Relaxed surfaces of K2ZnH4 (Pnma)

Miller indices refer to the conventional cell with roughly a = 7.7 Å, b = 5.8 Å, c = 10.2 Å. A slab's termination, or an adsorbate's site, needn't be the most stable one. Unless it was free, the lattice is the bulk crystal's, which may come from another functional.

A (001) slab (32 H, 16 K and 8 Zn atoms), relaxed in r2SCAN:
56
Lattice="5.7682 0 0 0 7.7395 0 0 0 34.5752" pbc="T T F"
K 1.442 3.526 7.898
H 2.983 1.417 8.212
H 5.67 1.417 8.212
H 4.326 3.737 8.682
Zn 4.326 2.089 8.837
K 4.326 6.702 8.842
H 1.442 6.034 8.852
H 4.326 1.622 10.444
Zn 1.442 5.671 10.454
K 1.442 1.209 10.65
H 1.442 4.053 10.699
H 0.112 6.343 11.158
H 2.772 6.343 11.158
K 4.326 4.021 11.572
K 4.326 0.152 12.864
H 0.102 2.46 13.231
H 2.782 2.46 13.231
H 1.442 0.211 13.811
K 1.442 5.095 13.777
Zn 1.442 1.843 13.945
H 4.326 5.403 13.987
H 1.442 2.333 15.518
Zn 4.326 5.894 15.559
K 4.326 2.635 15.719
H 4.326 7.525 15.686
H 2.989 5.277 16.28
H 5.664 5.277 16.28
K 1.442 7.597 16.642
K 1.442 3.727 17.933
H 2.989 1.408 18.295
H 5.664 1.408 18.295
H 4.326 3.655 18.889
K 4.326 6.505 18.857
Zn 4.326 2.024 19.016
H 1.442 6.203 19.058
H 4.326 1.534 20.588
Zn 1.442 5.713 20.63
K 1.442 1.225 20.798
H 1.442 4.081 20.764
H 0.102 6.329 21.344
H 2.782 6.329 21.344
K 4.326 4.022 21.711
K 4.326 0.151 23.003
H 0.112 2.473 23.417
H 2.772 2.473 23.417
H 1.442 0.183 23.876
K 1.442 5.078 23.925
Zn 1.442 1.802 24.122
H 4.326 5.492 24.132
H 1.442 2.164 25.723
K 4.326 2.832 25.733
Zn 4.326 5.958 25.738
H 4.326 7.607 25.893
H 2.983 5.287 26.364
H 5.67 5.287 26.364
K 1.442 7.395 26.677

A (210) slab (64 H, 32 K and 16 Zn atoms), relaxed in r2SCAN:
112
Lattice="10.1585 0 0 0 13.8921 0 0 0 29.1408" pbc="T T F"
H 8.091 1.274 8.009
H 7.147 8.22 8.009
H 0.49 2.303 8.596
H 4.59 9.249 8.596
K 6.752 5.766 8.83
K 8.486 12.712 8.83
Zn 9.095 2.099 9.007
Zn 6.143 9.045 9.007
H 3.955 5.419 9.244
H 1.125 12.365 9.244
H 8.377 3.554 9.362
H 6.861 10.5 9.362
K 6.025 1.828 9.699
K 9.213 8.774 9.699
K 1.022 4.555 9.985
K 4.057 11.501 9.985
H 3.55 2.989 10.385
H 1.529 9.935 10.385
H 9.073 1.221 10.457
H 6.165 8.167 10.457
K 1.706 0.916 10.59
Zn 4.197 4.492 10.558
K 3.373 7.862 10.59
Zn 0.882 11.438 10.558
H 5.798 4.301 10.902
H 8.646 6.095 10.864
H 9.439 11.247 10.902
H 6.592 13.041 10.864
H 4.26 0.071 11.692
H 0.819 7.017 11.692
H 3.519 5.225 11.853
H 1.56 12.171 11.853
K 8.244 3.473 12.064
Zn 9.405 6.779 12.147
K 6.994 10.419 12.064
Zn 5.832 13.726 12.147
H 0.91 3.229 12.34
H 4.169 10.175 12.34
H 6.489 1.309 12.458
H 8.749 8.255 12.458
K 6.062 6.456 12.752
K 9.175 13.402 12.752
K 4.065 2.653 13.218
K 1.014 9.599 13.218
H 1.538 0.878 13.449
H 3.541 7.824 13.449
H 9.264 5.842 13.481
H 5.974 12.788 13.481
Zn 0.796 2.32 13.692
Zn 4.283 9.266 13.692
K 1.881 5.682 13.885
K 3.198 12.628 13.885
H 9.389 2.036 14.104
H 5.849 8.982 14.104
H 6.606 3.851 14.202
H 8.631 10.797 14.202
H 1.527 3.095 14.938
H 3.552 10.041 14.938
H 4.309 4.91 15.037
H 0.77 11.856 15.037
K 6.96 1.265 15.256
K 8.278 8.211 15.256
Zn 5.876 4.626 15.449
Zn 9.362 11.572 15.449
H 4.184 1.104 15.659
H 6.617 6.068 15.692
H 0.895 8.05 15.659
H 8.62 13.015 15.692
K 9.144 4.293 15.923
K 6.093 11.239 15.923
K 0.983 0.49 16.389
K 4.096 7.436 16.389
H 1.409 5.637 16.683
H 3.67 12.583 16.683
H 5.989 3.717 16.8
H 9.249 10.663 16.8
Zn 4.326 0.167 16.994
Zn 0.753 7.113 16.994
K 3.165 3.473 17.076
K 1.915 10.419 17.076
H 8.599 1.721 17.287
H 6.639 8.667 17.287
H 9.339 6.875 17.448
H 5.898 13.821 17.448
H 0.719 2.645 18.239
H 4.36 9.591 18.239
H 3.567 0.851 18.277
H 1.513 7.797 18.277
Zn 9.276 2.454 18.583
K 6.785 6.03 18.551
Zn 5.962 9.4 18.583
K 8.453 12.976 18.551
H 3.994 5.725 18.683
H 1.085 12.671 18.683
H 8.63 3.957 18.755
H 6.608 10.903 18.755
K 6.102 2.391 19.155
K 9.136 9.337 19.155
K 0.946 5.118 19.442
K 4.133 12.064 19.442
H 3.298 3.392 19.779
H 1.782 10.338 19.779
H 9.034 1.527 19.897
H 6.204 8.473 19.897
Zn 4.016 4.847 20.133
Zn 1.063 11.793 20.133
K 1.673 1.18 20.311
K 3.407 8.126 20.311
H 5.569 4.643 20.545
H 9.669 11.589 20.545
H 3.011 5.672 21.132
H 2.068 12.618 21.132

A (010) slab (32 H, 16 K and 8 Zn atoms), relaxed in r2SCAN:
56
Lattice="7.7395 0 0 0 10.1585 0 0 0 26.8879" pbc="T T F"
H 5.109 6.512 7.921
H 1.239 8.726 7.921
K 2.585 6.451 9.018
K 6.454 8.787 9.018
Zn 5.778 5.736 9.166
H 7.426 5.871 9.226
H 3.556 9.366 9.226
Zn 1.908 9.502 9.166
H 1.481 0.93 9.284
K 3.907 1.923 9.318
K 0.037 3.156 9.318
H 5.351 4.149 9.284
H 6.252 1.341 10.474
H 2.382 3.739 10.474
H 5.22 6.495 10.554
H 1.351 8.742 10.554
Zn 5.709 0.764 11.916
Zn 1.839 4.315 11.916
H 4.084 0.962 12.006
H 0.214 4.117 12.006
H 2.281 5.893 12.013
K 7.543 6.961 12.033
K 3.673 8.277 12.033
H 6.15 9.345 12.013
K 1.218 0.932 12.066
K 5.088 4.148 12.066
H 6.407 1.568 13.169
H 2.537 3.511 13.169
H 5.202 6.647 13.719
H 1.332 8.59 13.719
K 2.652 6.011 14.822
K 6.522 9.227 14.822
H 1.589 0.814 14.875
K 4.066 1.882 14.855
K 0.197 3.197 14.855
H 5.459 4.265 14.875
H 7.525 6.041 14.882
H 3.655 9.197 14.882
Zn 5.9 5.843 14.972
Zn 2.03 9.394 14.972
H 6.389 1.416 16.334
H 2.519 3.663 16.334
H 5.358 6.42 16.414
H 1.488 8.818 16.414
H 2.389 6.01 17.604
K 7.702 7.002 17.57
K 3.832 8.235 17.57
H 6.259 9.228 17.604
Zn 5.831 0.657 17.722
H 4.183 0.792 17.662
H 0.313 4.287 17.662
Zn 1.962 4.422 17.722
K 1.285 1.372 17.87
K 5.155 3.708 17.87
H 6.501 1.433 18.967
H 2.631 3.647 18.967

A (111) slab (48 H, 24 K and 12 Zn atoms), relaxed in r2SCAN:
84
Lattice="9.6526 0 0 3.447 11.1618 0 0 0 28.1681" pbc="T T F"
H 10.004 3.06 7.83
K 10.714 5.933 8.123
K 2.865 2.539 8.251
H 12.206 8.325 8.541
H 9.563 8.885 8.64
K 3.704 10.843 8.765
H 3.175 0.24 9.234
H 3.138 4.94 9.263
Zn 9.441 3.02 9.392
Zn 10.927 8.677 9.496
H 5.759 8.907 9.485
K 5.894 0.432 9.65
H 8.27 1.895 9.633
H 8.998 4.551 9.836
H 4.826 2.964 9.933
H 5.692 5.54 10.001
Zn 4.43 4.551 10.201
K 7.738 7.222 10.196
Zn 6.313 10.188 10.312
H 1.075 2.567 10.35
H 11.33 9.968 10.436
H 10.689 7.382 10.5
K 3.95 7.637 11.091
H 7.64 9.896 11.212
H 5.085 10.702 11.286
H 3.956 4.64 11.783
K 10.9 4.98 11.823
K 7.051 3.885 11.863
K 3.311 1.849 12.059
K 9.075 0.706 12.197
H 6.367 1.051 12.177
H 8.749 6.373 12.694
H 6.182 7.11 12.777
K 9.895 9.099 12.756
H 9.301 3.159 13.485
H 3.152 9.48 13.468
H 2.37 6.943 13.57
Zn 7.496 6.762 13.685
Zn 5.977 1.143 13.764
K 5.925 9.717 13.773
H 4.686 0.183 14.075
H 1.367 1.138 14.09
H 5.527 2.694 14.078
H 2.208 3.65 14.093
Zn 0.917 2.69 14.404
K 4.416 5.277 14.395
Zn 2.845 8.233 14.483
H 7.971 8.052 14.598
H 7.246 0.674 14.683
H 7.189 5.515 14.7
K 10.099 5.896 15.412
H 4.159 7.885 15.391
H 11.244 8.622 15.474
H 10.179 2.781 15.991
K 7.472 3.127 15.971
K 3.583 1.983 16.109
K 9.093 10.015 16.346
K 12.943 11.11 16.305
H 6.385 10.355 16.386
H 5.256 4.292 16.882
H 2.701 5.099 16.956
K 6.391 7.357 17.077
H 8.664 5.027 17.732
H 9.304 7.612 17.669
H 5.819 1.266 17.818
Zn 4.028 4.807 17.857
K 2.603 7.772 17.973
Zn 5.911 10.444 17.967
H 2.068 0.869 18.235
H 4.649 9.454 18.167
H 10.996 10.444 18.332
H 8.277 1.937 18.535
K 10.652 3.4 18.519
H 4.582 6.088 18.683
Zn 9.066 6.318 18.673
Zn 7.106 0.813 18.776
H 3.719 3.593 18.934
H 7.203 10.055 18.905
K 6.637 4.152 19.404
H 10.431 6.11 19.528
H 7.787 6.67 19.627
K 4.029 1.294 19.917
K 9.28 9.062 20.045
H 6.543 0.773 20.338
